Relaxed crystal structures

Rb4TiTe4 (I-42m), relaxed in r2SCAN+rVV10:
{"group": "I-42m", "cell": {"a": 8.478, "c": 13.528}, "sites": [["Rb", "4c", 0, 0.5, 0], ["Rb", "4e", 0, 0, 0.3193], ["Ti", "2a", 0, 0, 0], ["Te", "8i", 0.1793, 0.1793, 0.1129]]}
